Relaxed structures from a DFT study of interstitial N at the Σ5 (210)[001] symmetric tilt grain boundary in CsCl-type NiAl

They can include metastable forms and reference structures, such as a clean host or a free molecule. Learned potentials proposed many of the starting structures, and made any amorphous part.

A periodic cell (Al88NNi88), relaxed in r2SCAN with the first 24 atoms held:
177
Lattice="5.7275 6.4036 0 -5.7275 6.4036 0 0 0 28.8485" pbc="T T T"
Al -2.148 4.396 0.746
Al 0.716 4.396 0.746
Al 3.58 4.396 0.746
Al 0.716 10.8 0.746
Ni -3.58 6.177 1.605
Ni -0.716 6.177 1.605
Ni 2.148 6.177 1.605
Ni 5.012 6.177 1.605
Al 0.716 1.721 1.888
Al -2.148 8.125 1.888
Al 0.716 8.125 1.888
Al 3.58 8.125 1.888
Ni -2.148 4.043 27.233
Ni 0.716 4.044 27.233
Ni 3.58 4.043 27.233
Ni 0.716 10.447 27.233
Al -0.716 2.226 28.099
Al -3.58 8.63 28.099
Al -0.716 8.63 28.099
Al 2.148 8.63 28.099
Ni -5.012 6.721 28.502
Ni -2.148 6.721 28.502
Ni 0.716 6.721 28.502
Ni 3.58 6.721 28.502
Ni -0.717 3.616 2.635
Ni 2.148 3.615 2.637
Ni -0.714 10.02 2.634
Ni 2.148 10.02 2.636
Al -2.147 5.545 3.385
Al 0.718 5.544 3.387
Al 3.579 5.544 3.387
Al 0.715 11.949 3.385
Ni -0.722 1.122 3.92
Ni -3.58 7.528 3.919
Ni -0.711 7.525 3.92
Ni 2.147 7.526 3.927
Al -2.152 3.001 4.578
Al 0.712 3 4.575
Al -2.145 9.404 4.575
Al 0.719 9.405 4.578
Ni -3.58 4.914 5.263
Ni -0.715 4.899 5.256
Ni 2.147 4.896 5.264
Ni -0.718 11.303 5.256
Al -5.017 6.849 5.86
Al -2.144 6.849 5.86
Al 0.717 6.838 5.876
Al 3.577 6.838 5.876
Ni -0.723 2.342 6.483
Ni -0.711 8.746 6.484
Ni 2.147 8.746 6.498
Ni -3.581 8.756 6.48
Al -2.154 4.281 7.154
Al 0.706 4.284 7.167
Al 3.587 4.284 7.168
Al 0.719 10.685 7.154
Ni -3.582 6.228 7.779
Ni -0.736 6.222 7.81
Ni 2.146 6.206 7.822
Ni 5.027 6.222 7.81
Al 0.709 1.75 8.418
Al 0.712 8.121 8.442
Al 3.58 8.121 8.442
Al -2.145 8.153 8.418
Ni -0.76 3.69 9.07
Ni 2.146 3.687 9.075
Ni -0.677 10.093 9.07
Ni 2.145 10.051 9.057
Al -4.976 5.582 9.74
Al -2.189 5.582 9.74
Al 0.681 5.583 9.737
Al 3.61 5.583 9.737
Ni -3.583 7.53 10.322
Ni -0.668 1.087 10.388
Ni 2.146 7.429 10.407
Ni -0.769 7.49 10.389
Al 0.669 3.071 10.919
Al -2.107 9.474 10.919
Al -2.169 2.989 10.954
Al 0.732 9.392 10.954
Ni -3.583 4.864 11.698
Ni -0.811 4.916 11.69
Ni 2.145 4.955 11.654
Ni -0.626 11.318 11.69
Al 0.667 6.83 12.329
Al 3.624 6.83 12.328
Al -4.988 6.876 12.344
Al -2.177 6.875 12.344
Ni 2.143 2.702 12.705
Ni -0.73 2.381 12.781
Ni 2.146 8.702 12.806
Ni -0.708 8.784 12.78
N -3.581 7.466 13.504
Al -2.138 4.064 13.706
Al 0.656 4.245 13.684
Al 3.634 4.242 13.683
Al 0.7 10.466 13.706
Ni -0.764 6.055 14.103
Ni 2.147 6.094 14.078
Ni 5.054 6.054 14.104
Ni -3.585 5.78 14.264
Al -0.749 1.962 15.16
Al -3.585 8.344 15.186
Al 2.144 8.338 15.191
Al -0.692 8.365 15.16
Ni 0.7 6.552 16.042
Ni 3.589 6.552 16.044
Ni -5.057 6.594 16.093
Ni -2.112 6.593 16.092
Al -0.731 4.618 16.339
Al 2.144 4.625 16.309
Al -0.71 11.021 16.34
Al -3.585 4.62 16.385
Ni -2.154 2.723 17.078
Ni 0.716 2.721 17.051
Ni -2.157 9.124 17.052
Ni 0.713 9.127 17.078
Al -3.584 7.206 17.841
Al -0.697 7.217 17.847
Al 2.144 7.205 17.824
Al 4.986 7.218 17.848
Ni -2.138 5.243 18.381
Ni 0.72 5.219 18.354
Ni 3.569 5.219 18.354
Ni 0.699 11.647 18.382
Al 2.145 3.349 19.008
Al -0.717 3.358 19.015
Al -0.721 9.762 19.015
Al 2.144 9.773 19.017
Ni 0.71 1.46 19.707
Ni -2.148 7.864 19.706
Ni 0.722 7.884 19.708
Ni 3.566 7.884 19.709
Al -3.582 5.929 20.317
Al -0.708 5.931 20.314
Al 2.145 5.929 20.305
Al 4.998 5.931 20.314
Ni -2.146 4.031 20.929
Ni 0.718 4.02 20.917
Ni 3.574 4.021 20.917
Ni 0.71 10.434 20.929
Al -0.718 2.097 21.609
Al -3.582 8.497 21.609
Al -0.718 8.501 21.609
Al 2.146 8.506 21.613
Ni -5.017 6.563 22.249
Ni -2.146 6.562 22.249
Ni 0.718 6.568 22.245
Ni 3.574 6.567 22.245
Al -0.712 4.649 22.866
Al 2.146 4.649 22.864
Al -3.581 4.651 22.868
Al -0.723 11.053 22.866
Ni -2.147 2.72 23.524
Ni 0.716 2.716 23.523
Ni -2.15 9.12 23.523
Ni 0.714 9.124 23.523
Al -0.719 0.817 24.169
Al -3.58 7.22 24.169
Al -0.715 7.221 24.169
Al 2.147 7.222 24.17
Ni -2.147 5.309 24.799
Ni 0.717 5.311 24.802
Ni 3.578 5.311 24.801
Ni 0.714 11.713 24.799
Al -0.715 3.383 25.4
Al 2.148 3.383 25.4
Al -0.717 9.787 25.4
Al 2.147 9.787 25.4
Ni 0.716 1.498 26.108
Ni -2.149 7.902 26.108
Ni 0.716 7.903 26.11
Ni 3.58 7.903 26.109
Al -3.58 5.962 26.731
Al -0.716 5.963 26.731
Al 2.148 5.963 26.731
Al 5.012 5.962 26.731

A slab (Al88NNi88), relaxed in r2SCAN with the first 24 atoms held:
177
Lattice="5.7275 6.4036 0 -5.7275 6.4036 0 0 0 40.62" pbc="T T F"
Ni -2.148 4.039 18.481
Ni 0.717 4.04 18.481
Ni 3.581 4.039 18.481
Ni 0.717 10.443 18.481
Al -0.716 2.218 19.343
Al -3.579 8.622 19.343
Al -0.715 8.622 19.343
Al 2.149 8.622 19.343
Ni -5.011 6.712 19.749
Ni -2.147 6.712 19.749
Ni 0.717 6.712 19.749
Ni 3.58 6.712 19.749
Al -2.148 4.391 20.841
Al 0.717 4.391 20.841
Al 3.581 4.391 20.841
Al 0.717 10.795 20.841
Ni -3.579 6.17 21.699
Ni -0.716 6.17 21.699
Ni 2.149 6.17 21.699
Ni 5.013 6.17 21.699
Al 0.717 1.718 21.979
Al -2.147 8.121 21.979
Al 0.717 8.121 21.979
Al 3.58 8.121 21.979
Al -0.64 2.02 6.545
Al -3.667 8.426 6.544
Al -0.729 8.421 6.499
Al 2.154 8.419 6.498
N 0.709 3.443 6.589
Ni -2.146 6.645 7.179
Ni 3.568 6.644 7.182
Ni 0.71 6.687 7.215
Ni -5.014 6.578 7.258
Al -0.647 4.669 7.494
Al 2.069 4.669 7.494
Al -3.546 4.7 7.592
Al -0.758 11.104 7.593
Ni -2.168 2.819 8.311
Ni -2.137 9.224 8.308
Ni 0.711 9.242 8.303
Ni 0.711 2.71 8.542
Al -3.546 7.222 9.049
Al 4.971 7.22 9.049
Al -0.706 7.26 9.039
Al 2.129 7.259 9.039
Ni -2.105 5.283 9.577
Ni 0.711 5.286 9.581
Ni 3.53 5.283 9.578
Ni 0.714 11.676 9.592
Al -0.745 3.397 10.298
Al 2.17 3.397 10.297
Al -0.72 9.8 10.262
Al 2.145 9.799 10.264
Ni 0.712 1.486 10.894
Ni -2.121 7.873 10.952
Ni 0.712 7.871 10.962
Ni 3.547 7.873 10.951
Al -3.575 5.948 11.537
Al -0.714 5.94 11.55
Al 2.141 5.94 11.55
Al 5.003 5.948 11.537
Ni -2.156 4.034 12.195
Ni 0.714 4.038 12.207
Ni 3.584 4.034 12.193
Ni 0.714 10.448 12.161
Al -0.716 2.1 12.839
Al -3.583 8.504 12.839
Al -0.712 8.512 12.857
Al 2.141 8.512 12.856
Ni -5.013 6.582 13.468
Ni -2.15 6.573 13.488
Ni 0.716 6.57 13.496
Ni 3.58 6.573 13.487
Al -3.59 4.662 14.113
Al -0.723 4.657 14.118
Al 2.154 4.657 14.117
Al -0.708 11.066 14.112
Ni -2.148 2.723 14.763
Ni 0.716 2.727 14.761
Ni -2.147 9.126 14.762
Ni 0.716 9.128 14.774
Al -0.711 0.823 15.406
Al -3.585 7.226 15.407
Al -0.718 7.228 15.416
Al 2.15 7.228 15.416
Ni -2.152 5.318 16.043
Ni 0.717 5.317 16.036
Ni 3.585 5.318 16.042
Ni 0.716 11.716 16.054
Al -0.716 3.386 16.644
Al 2.149 3.386 16.644
Al -0.717 9.789 16.646
Al 2.15 9.789 16.646
Ni 0.717 1.499 17.349
Ni 3.583 7.904 17.349
Ni -2.15 7.904 17.35
Ni 0.717 7.903 17.355
Al -3.579 5.962 17.976
Al -0.715 5.962 17.975
Al 2.149 5.962 17.974
Al 5.012 5.962 17.977
Ni -0.715 3.609 22.73
Ni 2.149 3.609 22.73
Ni -0.715 10.013 22.73
Ni 2.149 10.013 22.73
Al -2.147 5.535 23.484
Al 0.717 5.535 23.484
Al 3.58 5.535 23.484
Al 0.717 11.939 23.484
Ni -0.716 1.115 24.012
Ni -3.58 7.519 24.012
Ni -0.716 7.519 24.012
Ni 2.148 7.518 24.012
Al -2.147 2.99 24.673
Al 0.716 2.991 24.673
Al -2.148 9.394 24.673
Al 0.716 9.394 24.673
Ni -3.58 4.889 25.365
Ni -0.716 4.889 25.366
Ni 2.147 4.889 25.365
Ni -0.716 11.292 25.365
Al -5.012 6.832 25.958
Al -2.148 6.832 25.958
Al 0.715 6.832 25.958
Al 3.579 6.832 25.958
Ni -0.716 2.335 26.587
Ni -3.58 8.738 26.587
Ni -0.716 8.738 26.587
Ni 2.147 8.738 26.587
Al -2.149 4.257 27.27
Al 0.715 4.258 27.27
Al 3.579 4.258 27.27
Al 0.715 10.661 27.27
Ni -3.581 6.196 27.889
Ni -0.717 6.195 27.889
Ni 2.147 6.195 27.889
Ni 5.01 6.196 27.889
Al 0.715 1.711 28.522
Al -2.149 8.114 28.522
Al 0.715 8.114 28.522
Al 3.578 8.114 28.522
Ni -0.718 3.621 29.193
Ni 2.146 3.621 29.193
Ni -0.718 10.025 29.193
Ni 2.146 10.024 29.193
Al -2.15 5.549 29.807
Al 0.714 5.549 29.807
Al 3.578 5.549 29.807
Al 0.714 11.952 29.807
Ni -0.718 1.063 30.436
Ni -3.582 7.467 30.436
Ni -0.718 7.467 30.436
Ni 2.146 7.467 30.436
Al -2.15 2.99 31.122
Al 0.713 2.99 31.122
Al -2.15 9.393 31.122
Al 0.713 9.393 31.122
Ni -3.583 4.916 31.706
Ni -0.719 4.916 31.706
Ni 2.145 4.917 31.706
Ni -0.719 11.32 31.706
Al -5.014 6.878 32.378
Al -2.151 6.878 32.378
Al 0.713 6.878 32.378
Al 3.577 6.878 32.378
Ni -0.718 2.39 32.996
Ni -3.582 8.794 32.996
Ni -0.719 8.794 32.996
Ni 2.145 8.794 32.996
Al -2.15 4.277 33.718
Al 0.713 4.277 33.718
Al 3.577 4.277 33.718
Al 0.713 10.68 33.718
Ni -3.582 6.189 34.121
Ni -0.719 6.19 34.121
Ni 2.145 6.19 34.121
Ni 5.009 6.19 34.121

A slab (Al88NNi88), relaxed in r2SCAN with the first 24 atoms held:
177
Lattice="5.7275 6.4036 0 -5.7275 6.4036 0 0 0 40.62" pbc="T T F"
Ni -2.148 4.039 18.481
Ni 0.717 4.04 18.481
Ni 3.581 4.039 18.481
Ni 0.717 10.443 18.481
Al -0.716 2.218 19.343
Al -3.579 8.622 19.343
Al -0.715 8.622 19.343
Al 2.149 8.622 19.343
Ni -5.011 6.712 19.749
Ni -2.147 6.712 19.749
Ni 0.717 6.712 19.749
Ni 3.58 6.712 19.749
Al -2.148 4.391 20.841
Al 0.717 4.391 20.841
Al 3.581 4.391 20.841
Al 0.717 10.795 20.841
Ni -3.579 6.17 21.699
Ni -0.716 6.17 21.699
Ni 2.149 6.17 21.699
Ni 5.013 6.17 21.699
Al 0.717 1.718 21.979
Al -2.147 8.121 21.979
Al 0.717 8.121 21.979
Al 3.58 8.121 21.979
N 0.71 1.944 6.178
Al -1.05 1.958 6.394
Al -3.258 8.365 6.395
Al -0.622 8.358 6.458
Al 2.043 8.356 6.457
Ni 0.709 6.542 7.243
Ni -2.018 6.587 7.24
Ni 3.438 6.585 7.241
Ni -5.015 6.677 7.217
Al -3.582 4.745 7.63
Al -0.723 11.149 7.63
Al -0.728 4.655 7.681
Al 2.148 4.655 7.681
Ni 0.708 2.718 8.18
Ni -2.232 2.809 8.293
Ni -2.075 9.214 8.293
Ni 0.711 9.245 8.302
Al -3.521 7.241 9.019
Al 4.943 7.24 9.018
Al -0.678 7.262 9.081
Al 2.1 7.261 9.081
Ni 0.711 5.26 9.648
Ni 0.712 11.75 9.598
Ni -2.122 5.292 9.655
Ni 3.545 5.291 9.654
Al -0.713 3.358 10.222
Al 2.136 3.358 10.222
Al -0.706 9.815 10.266
Al 2.13 9.814 10.266
Ni 0.711 1.457 10.882
Ni -2.138 7.889 10.953
Ni 0.713 7.907 10.998
Ni 3.563 7.888 10.953
Al -3.575 5.951 11.554
Al -0.712 5.952 11.568
Al 2.138 5.951 11.567
Al 5.001 5.95 11.553
Ni -2.135 4.026 12.169
Ni 0.713 4.022 12.157
Ni 3.562 4.026 12.169
Ni 0.714 10.453 12.185
Al -0.706 2.098 12.832
Al -3.594 8.502 12.831
Al -0.722 8.524 12.864
Al 2.15 8.524 12.864
Ni -5.013 6.562 13.482
Ni -2.15 6.58 13.496
Ni 0.715 6.588 13.498
Ni 3.579 6.58 13.496
Al -3.576 4.658 14.112
Al -0.713 4.659 14.106
Al 2.143 4.659 14.106
Al -0.722 11.062 14.112
Ni 0.715 2.724 14.749
Ni -2.135 2.731 14.758
Ni -2.161 9.134 14.758
Ni 0.716 9.133 14.78
Al -0.711 0.824 15.412
Al -3.586 7.227 15.412
Al -0.72 7.235 15.418
Al 2.152 7.235 15.419
Ni -2.146 5.318 16.039
Ni 0.716 5.325 16.032
Ni 3.578 5.318 16.039
Ni 0.716 11.713 16.045
Al -0.711 3.389 16.642
Al 2.143 3.389 16.641
Al -0.721 9.79 16.645
Al 2.154 9.791 16.645
Ni 0.716 1.501 17.356
Ni -2.153 7.905 17.353
Ni 0.716 7.906 17.356
Ni 3.585 7.905 17.353
Al -3.579 5.961 17.974
Al -0.715 5.963 17.974
Al 2.148 5.963 17.973
Al 5.012 5.961 17.974
Ni -0.715 3.609 22.73
Ni 2.149 3.609 22.73
Ni -0.715 10.013 22.73
Ni 2.149 10.013 22.73
Al -2.147 5.535 23.484
Al 0.717 5.535 23.484
Al 3.581 5.535 23.484
Al 0.717 11.938 23.484
Ni -0.715 1.115 24.012
Ni -3.58 7.519 24.012
Ni -0.716 7.518 24.012
Ni 2.148 7.518 24.012
Al -2.147 2.99 24.673
Al 0.716 2.99 24.673
Al -2.147 9.394 24.673
Al 0.716 9.394 24.672
Ni -3.58 4.888 25.365
Ni -0.716 4.889 25.365
Ni 2.148 4.889 25.365
Ni -0.716 11.292 25.365
Al -5.012 6.832 25.957
Al -2.148 6.832 25.957
Al 0.715 6.832 25.957
Al 3.579 6.832 25.957
Ni -0.716 2.334 26.587
Ni -3.58 8.738 26.587
Ni -0.716 8.738 26.586
Ni 2.147 8.738 26.586
Al -2.149 4.257 27.269
Al 0.715 4.257 27.27
Al 3.579 4.257 27.269
Al 0.715 10.661 27.269
Ni -3.581 6.195 27.888
Ni -0.717 6.195 27.888
Ni 2.147 6.195 27.888
Ni 5.01 6.195 27.888
Al 0.715 1.71 28.522
Al -2.149 8.114 28.522
Al 0.715 8.114 28.522
Al 3.578 8.114 28.522
Ni -0.718 3.62 29.192
Ni 2.146 3.62 29.192
Ni -0.718 10.024 29.192
Ni 2.146 10.024 29.192
Al -2.15 5.548 29.806
Al 0.714 5.548 29.806
Al 3.578 5.548 29.806
Al 0.714 11.952 29.806
Ni -0.718 1.062 30.435
Ni -3.582 7.466 30.435
Ni -0.718 7.466 30.435
Ni 2.146 7.466 30.435
Al -2.15 2.989 31.121
Al 0.713 2.989 31.121
Al -2.15 9.393 31.121
Al 0.713 9.393 31.121
Ni -3.583 4.915 31.704
Ni -0.719 4.915 31.704
Ni 2.145 4.915 31.704
Ni -0.719 11.319 31.704
Al -5.014 6.877 32.377
Al -2.15 6.877 32.377
Al 0.713 6.877 32.377
Al 3.577 6.877 32.377
Ni -0.718 2.39 32.995
Ni -3.582 8.793 32.995
Ni -0.719 8.793 32.995
Ni 2.145 8.793 32.995
Al -2.15 4.276 33.717
Al 0.713 4.276 33.717
Al 3.577 4.276 33.717
Al 0.713 10.68 33.717
Ni -3.582 6.189 34.12
Ni -0.719 6.189 34.12
Ni 2.145 6.189 34.12
Ni 5.009 6.189 34.119

A slab (Al88NNi88), relaxed in r2SCAN with the first 24 atoms held:
177
Lattice="5.7275 6.4036 0 -5.7275 6.4036 0 0 0 40.62" pbc="T T F"
Ni -2.148 4.039 18.481
Ni 0.717 4.04 18.481
Ni 3.581 4.039 18.481
Ni 0.717 10.443 18.481
Al -0.716 2.218 19.343
Al -3.579 8.622 19.343
Al -0.715 8.622 19.343
Al 2.149 8.622 19.343
Ni -5.011 6.712 19.749
Ni -2.147 6.712 19.749
Ni 0.717 6.712 19.749
Ni 3.58 6.712 19.749
Al -2.148 4.391 20.841
Al 0.717 4.391 20.841
Al 3.581 4.391 20.841
Al 0.717 10.795 20.841
Ni -3.579 6.17 21.699
Ni -0.716 6.17 21.699
Ni 2.149 6.17 21.699
Ni 5.013 6.17 21.699
Al 0.717 1.718 21.979
Al -2.147 8.121 21.979
Al 0.717 8.121 21.979
Al 3.58 8.121 21.979
Al -0.721 1.966 6.499
Al -3.585 8.37 6.499
Al -0.721 8.37 6.499
Al 2.143 8.37 6.499
Ni -5.017 6.618 7.209
Ni -2.153 6.618 7.209
Ni 0.711 6.618 7.209
Ni 3.574 6.618 7.209
Al -3.585 4.709 7.62
Al -0.721 4.709 7.62
Al 2.142 4.709 7.62
Al -0.721 11.113 7.62
Ni -2.153 2.816 8.291
Ni 0.71 2.816 8.291
Ni -2.154 9.22 8.291
Ni 0.71 9.22 8.29
Al -0.721 0.849 9.042
Al -3.584 7.252 9.042
Al -0.721 7.252 9.042
Al 2.143 7.252 9.042
Ni -2.152 5.291 9.627
Ni 0.712 5.292 9.627
Ni 3.576 5.291 9.627
Ni 0.712 11.695 9.627
Al -0.72 3.386 10.252
Al 2.144 3.386 10.252
Al -0.719 9.79 10.252
Al 2.144 9.79 10.252
Ni 0.712 1.476 10.948
Ni -2.151 7.879 10.948
Ni 0.712 7.879 10.948
Ni 3.576 7.879 10.948
Al -3.582 5.948 11.554
Al -0.719 5.948 11.554
Al 2.145 5.948 11.554
Al 5.009 5.948 11.554
Ni -2.15 4.03 12.176
Ni 0.714 4.03 12.176
Ni 3.578 4.03 12.176
Ni 0.714 10.433 12.176
Al -0.718 2.106 12.847
Al -3.582 8.509 12.847
Al -0.718 8.509 12.847
Al 2.146 8.509 12.847
Ni -5.013 6.575 13.492
Ni -2.149 6.575 13.492
Ni 0.715 6.575 13.492
Ni 3.579 6.575 13.492
Al -3.581 4.659 14.109
Al -0.717 4.658 14.109
Al 2.147 4.658 14.109
Al -0.717 11.062 14.109
Ni -2.148 2.73 14.76
Ni 0.715 2.729 14.76
Ni -2.148 9.133 14.76
Ni 0.715 9.133 14.759
Al -0.716 0.828 15.414
Al -3.58 7.232 15.414
Al -0.716 7.232 15.414
Al 2.147 7.232 15.414
Ni -2.148 5.318 16.037
Ni 0.716 5.319 16.037
Ni 3.58 5.319 16.037
Ni 0.716 11.722 16.038
Al -0.716 3.388 16.643
Al 2.148 3.388 16.643
Al -0.715 9.791 16.643
Al 2.148 9.791 16.643
Ni 0.716 1.502 17.354
Ni -2.147 7.905 17.354
Ni 0.716 7.905 17.354
Ni 3.58 7.905 17.354
Al -3.579 5.962 17.973
Al -0.715 5.962 17.973
Al 2.148 5.962 17.973
Al 5.012 5.962 17.973
Ni -0.715 3.608 22.73
Ni 2.15 3.608 22.73
Ni -0.714 10.014 22.73
Ni 2.148 10.013 22.73
Al -2.145 5.535 23.482
Al 0.717 5.533 23.483
Al 3.578 5.535 23.482
Al 0.717 11.94 23.48
Ni -0.721 1.113 24.016
Ni -3.574 7.517 24.016
Ni -0.71 7.517 24.014
Ni 2.142 7.517 24.014
Al -2.154 2.988 24.67
Al 0.716 2.984 24.67
Al -2.141 9.391 24.67
Al 0.716 9.394 24.673
Ni -3.578 4.89 25.356
Ni -0.715 4.88 25.361
Ni 2.146 4.88 25.361
Ni -0.718 11.295 25.356
Al -5.012 6.83 25.953
Al -2.137 6.826 25.96
Al 0.715 6.823 25.965
Al 3.568 6.826 25.96
Ni -0.729 2.326 26.574
Ni -3.569 8.729 26.573
Ni -0.708 8.735 26.592
Ni 2.139 8.735 26.592
Al 0.715 4.248 27.263
Al -2.153 4.254 27.262
Al 3.582 4.254 27.262
Al 0.715 10.664 27.26
Ni -3.576 6.201 27.88
Ni -0.711 6.175 27.907
Ni 2.139 6.175 27.907
Ni 5.004 6.201 27.881
Al 0.714 1.714 28.493
Al -2.132 8.104 28.525
Al 0.714 8.095 28.539
Al 3.56 8.103 28.525
Ni -0.724 3.609 29.168
Ni 2.151 3.61 29.169
Ni -0.711 10.021 29.178
Ni 2.138 10.02 29.178
Al -2.154 5.547 29.806
Al 0.713 5.526 29.849
Al 3.58 5.547 29.806
Al 0.713 11.961 29.782
Ni -0.703 1.095 30.415
Ni -3.597 7.498 30.415
Ni -0.7 7.429 30.487
Ni 2.126 7.43 30.487
Al -2.158 2.993 31.087
Al 0.713 3.028 31.096
Al -2.145 9.397 31.087
Al 0.712 9.367 31.107
Ni -3.614 4.917 31.667
Ni -0.69 11.32 31.668
Ni -0.761 4.926 31.757
Ni 2.185 4.926 31.757
Al -2.226 6.883 32.348
Al 3.65 6.883 32.347
Al -5.016 6.889 32.364
Al 0.711 6.815 32.575
Ni -0.738 8.737 32.924
Ni 2.16 8.736 32.924
Ni -0.705 2.415 32.953
Ni 2.131 2.415 32.953
Al -2.255 4.162 33.704
Al 0.712 4.216 33.728
Al 3.678 4.164 33.704
Al 0.712 10.578 33.697
Ni -3.635 6.099 34.098
Ni 5.058 6.1 34.098
Ni -1.066 6.108 34.191
Ni 2.488 6.11 34.19
N 0.712 5.979 34.447

A slab (Al88NNi88), relaxed in r2SCAN with the first 24 atoms held:
177
Lattice="5.7275 6.4036 0 -5.7275 6.4036 0 0 0 40.62" pbc="T T F"
Ni -2.148 4.039 18.481
Ni 0.717 4.04 18.481
Ni 3.581 4.039 18.481
Ni 0.717 10.443 18.481
Al -0.716 2.218 19.343
Al -3.579 8.622 19.343
Al -0.715 8.622 19.343
Al 2.149 8.622 19.343
Ni -5.011 6.712 19.749
Ni -2.147 6.712 19.749
Ni 0.717 6.712 19.749
Ni 3.58 6.712 19.749
Al -2.148 4.391 20.841
Al 0.717 4.391 20.841
Al 3.581 4.391 20.841
Al 0.717 10.795 20.841
Ni -3.579 6.17 21.699
Ni -0.716 6.17 21.699
Ni 2.149 6.17 21.699
Ni 5.013 6.17 21.699
Al 0.717 1.718 21.979
Al -2.147 8.121 21.979
Al 0.717 8.121 21.979
Al 3.58 8.121 21.979
Al -0.72 1.968 6.5
Al -3.584 8.372 6.5
Al -0.721 8.372 6.5
Al 2.143 8.372 6.5
Ni -5.016 6.62 7.211
Ni -2.153 6.62 7.211
Ni 0.711 6.621 7.211
Ni 3.575 6.62 7.211
Al -3.585 4.711 7.621
Al -0.72 4.711 7.621
Al 2.143 4.711 7.621
Al -0.721 11.115 7.621
Ni -2.152 2.818 8.292
Ni 0.712 2.818 8.292
Ni -2.153 9.222 8.292
Ni 0.71 9.221 8.291
Al -0.72 0.851 9.043
Al -3.584 7.254 9.043
Al -0.72 7.254 9.043
Al 2.144 7.255 9.043
Ni -2.151 5.293 9.628
Ni 0.713 5.293 9.628
Ni 3.577 5.294 9.628
Ni 0.713 11.697 9.628
Al -0.719 3.388 10.253
Al 2.145 3.388 10.254
Al -0.719 9.792 10.253
Al 2.145 9.792 10.253
Ni 0.713 1.478 10.949
Ni -2.151 7.881 10.949
Ni 0.713 7.881 10.949
Ni 3.577 7.881 10.948
Al -3.582 5.949 11.555
Al -0.718 5.949 11.555
Al 2.146 5.95 11.555
Al 5.01 5.95 11.555
Ni -2.15 4.031 12.176
Ni 0.715 4.032 12.177
Ni 3.578 4.032 12.177
Ni 0.714 10.435 12.176
Al -0.717 2.107 12.848
Al -3.581 8.511 12.848
Al -0.717 8.511 12.848
Al 2.146 8.511 12.848
Ni -5.012 6.577 13.493
Ni -2.148 6.577 13.493
Ni 0.715 6.576 13.493
Ni 3.579 6.576 13.493
Al -3.58 4.66 14.11
Al -0.717 4.66 14.11
Al 2.147 4.66 14.11
Al -0.717 11.064 14.11
Ni -2.148 2.731 14.76
Ni 0.715 2.731 14.76
Ni -2.148 9.134 14.761
Ni 0.716 9.134 14.76
Al -0.716 0.829 15.415
Al -3.58 7.233 15.415
Al -0.716 7.233 15.415
Al 2.148 7.233 15.415
Ni -2.148 5.32 16.038
Ni 0.716 5.32 16.038
Ni 3.58 5.32 16.038
Ni 0.716 11.723 16.038
Al -0.715 3.389 16.643
Al 2.148 3.389 16.643
Al -0.715 9.792 16.643
Al 2.148 9.792 16.643
Ni 0.716 1.502 17.354
Ni -2.147 7.906 17.354
Ni 0.716 7.906 17.355
Ni 3.58 7.906 17.354
Al -3.579 5.963 17.973
Al -0.716 5.962 17.974
Al 2.149 5.962 17.973
Al 5.012 5.962 17.974
Ni -0.716 3.61 22.729
Ni 2.151 3.61 22.729
Ni -0.713 10.014 22.73
Ni 2.148 10.014 22.73
Al -2.148 5.536 23.486
Al 0.716 5.536 23.483
Al 3.581 5.536 23.486
Al 0.717 11.941 23.488
Ni -0.718 1.118 24.01
Ni -3.577 7.521 24.011
Ni -0.715 7.521 24.013
Ni 2.146 7.52 24.012
Al -2.149 2.993 24.672
Al 0.716 2.991 24.669
Al -2.146 9.397 24.672
Al 0.716 9.398 24.674
Ni -3.578 4.894 25.378
Ni -0.712 4.887 25.364
Ni 2.143 4.888 25.364
Ni -0.718 11.298 25.378
Al -5.012 6.834 25.955
Al -2.143 6.833 25.957
Al 0.715 6.831 25.96
Al 3.573 6.833 25.956
Ni -0.718 2.337 26.579
Ni -3.579 8.74 26.579
Ni -0.714 8.739 26.586
Ni 2.143 8.739 26.586
Al -2.142 4.253 27.272
Al 0.715 4.256 27.274
Al 3.571 4.254 27.272
Al 0.715 10.654 27.276
Ni -3.57 6.185 27.879
Ni -0.71 6.192 27.897
Ni 2.138 6.192 27.897
Ni 4.999 6.186 27.879
Al 0.714 1.706 28.5
Al -2.143 8.114 28.512
Al 0.714 8.116 28.53
Al 3.571 8.114 28.511
Ni -0.714 3.614 29.201
Ni 2.141 3.614 29.2
Ni -0.732 10.014 29.199
Ni 2.159 10.014 29.199
Al -2.139 5.543 29.813
Al 3.565 5.543 29.812
Al 0.713 5.557 29.823
Al 0.714 11.928 29.777
Ni -0.728 1.059 30.379
Ni -3.574 7.462 30.379
Ni 2.149 7.491 30.449
Ni -0.723 7.491 30.45
Al 0.713 2.986 31.132
Al 0.713 9.404 31.134
Al -2.112 2.986 31.165
Al -2.19 9.388 31.164
Ni -3.565 4.914 31.712
Ni -0.704 4.913 31.723
Ni 2.129 4.912 31.723
Ni -0.739 11.318 31.709
Al -5.016 6.821 32.191
Al -2.169 6.895 32.365
Al 0.713 6.903 32.405
Al 3.593 6.896 32.363
Ni -0.74 8.81 33.006
Ni 2.165 8.81 33.006
Ni -0.594 2.408 33.194
Ni 2.015 2.408 33.195
Al -2.16 4.331 33.734
Al 3.585 4.329 33.733
Al 0.711 10.673 33.713
Al 0.712 4.45 33.752
N 0.711 1.228 34.04
Ni -3.689 6.303 34.107
Ni -0.778 6.275 34.142
Ni 2.205 6.274 34.141
Ni 5.107 6.306 34.107
